Relaxed structures: P-3m1 PtSe2(0001) on C2/c Nb2O5(001)

8 cells of PtSe2(0001) on 3 of Nb2O5(001), with [1-540] along [1-30]; the film is strained by −1.2% and −2.1% in the plane and +2.6% along its normal. The learned potential PET-MAD placed the film on the substrate, for up to three pairs of terminations. DFT then relaxed up to 6 Å on each side of the interface, with the rest of the substrate held and the rest of the film rigid, and the same atoms of each slab alone.

The interface (42 Nb, 105 O, 24 Pt and 48 Se atoms), relaxed in r2SCAN+rVV10:
219
Lattice="-7.3021 -6.385 0 7.3021 -6.385 0 0 0 48" pbc="T T F"
O -0.197 -12.45 6.512
O -2.631 -6.065 6.512
O 2.237 -6.065 6.512
O -5.023 -4.962 7.459
O -0.155 -4.962 7.459
O 4.713 -4.962 7.459
O -4.031 -8.228 7.665
O 0.837 -8.228 7.665
O -1.597 -1.843 7.665
Nb -3.565 -6.312 7.907
Nb 1.303 -6.312 7.907
Nb 6.171 -6.312 7.907
Nb 1.222 -10.023 8.255
Nb -1.212 -3.638 8.255
Nb 3.656 -3.638 8.255
O -0.355 -10.857 8.813
O -2.789 -4.472 8.813
O 2.079 -4.472 8.813
O -2.128 -6.971 9.217
O 2.74 -6.971 9.217
O 0.306 -0.587 9.217
O -2.739 -9.77 9.756
O 2.129 -9.77 9.756
O -0.305 -3.384 9.756
O -4.549 -5.982 10.165
O 0.319 -5.982 10.165
O 5.187 -5.982 10.165
O -0.501 -8.805 10.748
O 4.367 -8.805 10.748
O 1.933 -2.42 10.748
Nb -1.184 -10.632 10.843
Nb -6.053 -7.034 10.777
Nb -1.184 -7.034 10.777
Nb 3.684 -7.034 10.777
Nb -3.618 -4.247 10.843
Nb 1.25 -4.247 10.843
O 0.351 -11.604 11.473
O -2.083 -5.219 11.473
O 2.785 -5.219 11.473
O -2.715 -7.716 11.981
O 2.153 -7.716 11.981
O -0.281 -1.331 11.981
O -2.158 -10.604 12.341
O -4.592 -4.219 12.341
O 0.276 -4.219 12.341
O -5.22 -6.727 12.851
O -0.352 -6.727 12.851
O 4.516 -6.727 12.851
Nb 1.175 -11.314 13.507
O 0.486 -9.53 13.503
Nb -3.693 -7.746 13.499
Nb 1.175 -7.746 13.499
Nb -1.259 -4.928 13.507
Nb 3.609 -4.928 13.507
O -1.948 -3.145 13.503
O 2.92 -3.145 13.503
Nb -1.259 -1.361 13.499
O -0.352 -12.332 14.155
O -2.786 -5.947 14.155
O 2.082 -5.947 14.155
O -2.158 -8.455 14.666
O 2.71 -8.455 14.666
O 0.276 -2.07 14.666
O -5.144 -4.939 15.018
O -0.276 -4.939 15.018
O 4.592 -4.939 15.018
O -4.516 -7.447 15.528
O 0.352 -7.447 15.528
O 5.22 -7.447 15.528
O -0.486 -10.25 16.18
Nb -1.175 -8.466 16.176
Nb 3.693 -8.466 16.176
Nb -3.609 -5.649 16.184
Nb 1.259 -5.649 16.184
Nb 6.127 -5.649 16.184
O -2.92 -3.865 16.18
O 1.948 -3.865 16.18
Nb 1.259 -2.081 16.176
O -6.95 -6.667 16.833
O -2.082 -6.667 16.833
O 2.786 -6.667 16.833
O -2.71 -9.175 17.343
O 2.158 -9.175 17.343
O -0.276 -2.79 17.343
O -4.592 -5.659 17.695
O 0.276 -5.659 17.695
O 5.144 -5.659 17.695
O -5.22 -8.167 18.205
O -0.352 -8.167 18.205
O 4.516 -8.167 18.205
O 0.486 -10.97 18.858
Nb -3.693 -9.186 18.854
Nb 1.175 -9.186 18.854
Nb -6.127 -6.369 18.861
Nb -1.259 -6.369 18.861
Nb 3.609 -6.369 18.861
O -1.948 -4.585 18.858
O 2.92 -4.585 18.858
Nb -1.259 -2.801 18.854
O -2.786 -7.388 19.51
O 2.082 -7.387 19.51
O -0.352 -1.002 19.51
O -2.142 -9.907 19.97
O 2.723 -9.915 20
O 0.286 -3.528 19.992
O -5.142 -6.396 20.376
O -0.27 -6.393 20.374
O 4.593 -6.397 20.375
O 0.358 -8.898 20.868
O -2.079 -2.517 20.878
O 2.785 -2.516 20.878
Nb -1.171 -9.897 21.483
Nb 6.138 -7.089 21.548
Nb -3.615 -3.495 21.515
Nb 1.248 -3.494 21.508
O -0.472 -11.702 21.551
Nb -3.606 -7.089 21.566
Nb 1.273 -7.086 21.557
O -2.925 -5.312 21.596
O 1.95 -5.307 21.598
O -2.099 -8.133 22.172
O 2.78 -8.124 22.162
O 0.333 -1.748 22.168
O -0.296 -4.343 22.639
O 4.56 -4.341 22.573
O 2.137 -10.696 22.658
O 0.312 -7.156 23.102
O -4.563 -7.131 23.117
O 5.197 -7.122 23.105
O -0.375 -9.674 23.468
O -2.766 -3.267 23.53
O 2.062 -3.248 23.516
Nb 1.212 -10.41 24.148
Nb -1.2 -4.088 24.147
Nb 3.641 -4.08 24.072
Nb -1.149 -7.82 24.373
Nb 3.771 -7.774 24.411
Nb 1.283 -1.377 24.415
O -1.527 -5.913 24.715
O 3.29 -5.873 24.665
O -6.436 -5.84 24.678
O -2.632 -9.096 24.825
O 2.318 -9.055 24.853
O -0.144 -2.719 24.873
O -0.158 -8.272 25.693
O -5.051 -8.048 25.784
O 4.78 -8.032 25.762
Se -1.887 -9.971 28.021
Se 1.735 -9.978 28.004
Se -3.669 -6.751 28.034
Se -1.899 -3.632 28.02
Se 1.768 -3.632 28.045
Se -0.081 -0.39 27.984
Se -0.056 -6.72 28.11
Se 3.525 -6.737 28.068
Pt 3.569 -8.898 29.34
Pt -5.549 -5.709 29.338
Pt -0.073 -2.513 29.333
Pt -3.711 -8.894 29.355
Pt -0.068 -8.893 29.369
Pt -1.895 -5.692 29.431
Pt 5.405 -5.704 29.358
Pt 1.756 -5.689 29.461
Se -0.065 -11.031 30.668
Se 1.763 -7.854 30.717
Se -5.553 -7.827 30.659
Se -1.895 -7.839 30.712
Se 5.402 -7.837 30.658
Se -3.754 -4.621 30.693
Se 3.616 -4.608 30.721
Se -0.078 -4.581 30.751
Se -1.894 -9.927 33.519
Se 1.757 -9.927 33.519
Se -3.719 -6.734 33.519
Se -0.068 -6.734 33.519
Se 3.583 -6.734 33.519
Se -1.894 -3.542 33.519
Se 1.757 -3.542 33.519
Se -0.068 -0.349 33.519
Pt -3.72 -8.856 34.858
Pt -0.069 -8.856 34.858
Pt 3.582 -8.856 34.858
Pt -5.545 -5.663 34.858
Pt -1.894 -5.663 34.858
Pt 1.757 -5.663 34.858
Pt 5.408 -5.663 34.858
Pt -0.069 -2.471 34.858
Se -0.069 -10.976 36.197
Se -5.545 -7.784 36.197
Se -1.894 -7.784 36.197
Se 1.757 -7.784 36.197
Se 5.408 -7.784 36.197
Se -3.72 -4.591 36.197
Se -0.069 -4.591 36.197
Se 3.582 -4.591 36.197
Se -1.891 -9.892 38.947
Se 1.76 -9.892 38.947
Se -3.716 -6.699 38.947
Se -0.065 -6.699 38.947
Se 3.586 -6.699 38.947
Se -1.891 -3.507 38.947
Se 1.76 -3.507 38.947
Se -0.065 -0.314 38.947
Pt -3.714 -8.82 40.268
Pt -0.063 -8.82 40.268
Pt 3.588 -8.82 40.268
Pt -5.539 -5.628 40.268
Pt -1.888 -5.628 40.268
Pt 1.763 -5.628 40.268
Pt 5.414 -5.628 40.268
Pt -0.063 -2.435 40.268
Se -0.062 -10.942 41.611
Se -5.539 -7.749 41.611
Se -1.888 -7.749 41.611
Se 1.763 -7.749 41.611
Se 5.414 -7.749 41.611
Se -3.713 -4.557 41.611
Se -0.063 -4.557 41.611
Se 3.588 -4.557 41.611

The strained slab of P-3m1 PtSe2(0001) alone (24 Pt and 48 Se atoms), relaxed in r2SCAN+rVV10:
72
Lattice="-7.3021 -6.385 0 7.3021 -6.385 0 0 0 26.88" pbc="T T F"
Se -1.895 -9.958 6.686
Se 1.756 -9.959 6.686
Se -3.721 -6.767 6.686
Se -0.07 -6.766 6.686
Se 3.581 -6.766 6.686
Se -1.895 -3.574 6.686
Se 1.755 -3.574 6.686
Se -0.07 -0.381 6.685
Pt -3.721 -8.889 8.031
Pt -0.07 -8.888 8.032
Pt 3.581 -8.888 8.031
Pt -5.547 -5.696 8.031
Pt -1.895 -5.695 8.031
Pt 1.755 -5.695 8.031
Pt 5.407 -5.695 8.031
Pt -0.07 -2.502 8.031
Se -0.07 -11.009 9.354
Se -5.547 -7.817 9.354
Se -1.896 -7.817 9.355
Se 1.756 -7.817 9.354
Se 5.406 -7.816 9.354
Se -3.722 -4.625 9.354
Se -0.071 -4.624 9.355
Se 3.58 -4.625 9.355
Se -1.896 -9.918 12.103
Se 1.755 -9.918 12.103
Se -3.722 -6.726 12.103
Se -0.071 -6.726 12.103
Se 3.58 -6.726 12.103
Se -1.896 -3.533 12.103
Se 1.755 -3.533 12.103
Se -0.071 -0.341 12.103
Pt -3.722 -8.847 13.442
Pt -0.071 -8.847 13.442
Pt 3.58 -8.847 13.442
Pt -5.548 -5.655 13.442
Pt -1.897 -5.655 13.442
Pt 1.754 -5.655 13.442
Pt 5.405 -5.655 13.442
Pt -0.071 -2.462 13.442
Se -0.071 -10.968 14.782
Se -5.548 -7.775 14.782
Se -1.897 -7.775 14.782
Se 1.754 -7.775 14.782
Se 5.405 -7.775 14.782
Se -3.722 -4.583 14.782
Se -0.071 -4.583 14.782
Se 3.58 -4.583 14.782
Se -1.893 -9.883 17.531
Se 1.758 -9.883 17.531
Se -3.719 -6.691 17.531
Se -0.068 -6.691 17.531
Se 3.583 -6.691 17.531
Se -1.893 -3.498 17.531
Se 1.758 -3.498 17.531
Se -0.068 -0.306 17.531
Pt -3.716 -8.812 18.852
Pt -0.065 -8.812 18.852
Pt 3.586 -8.812 18.852
Pt -5.542 -5.619 18.852
Pt -1.891 -5.619 18.852
Pt 1.76 -5.619 18.852
Pt 5.411 -5.619 18.852
Pt -0.065 -2.427 18.852
Se -0.065 -10.933 20.195
Se -5.542 -7.741 20.195
Se -1.89 -7.741 20.195
Se 1.76 -7.741 20.195
Se 5.411 -7.741 20.195
Se -3.716 -4.548 20.195
Se -0.065 -4.548 20.195
Se 3.586 -4.548 20.195
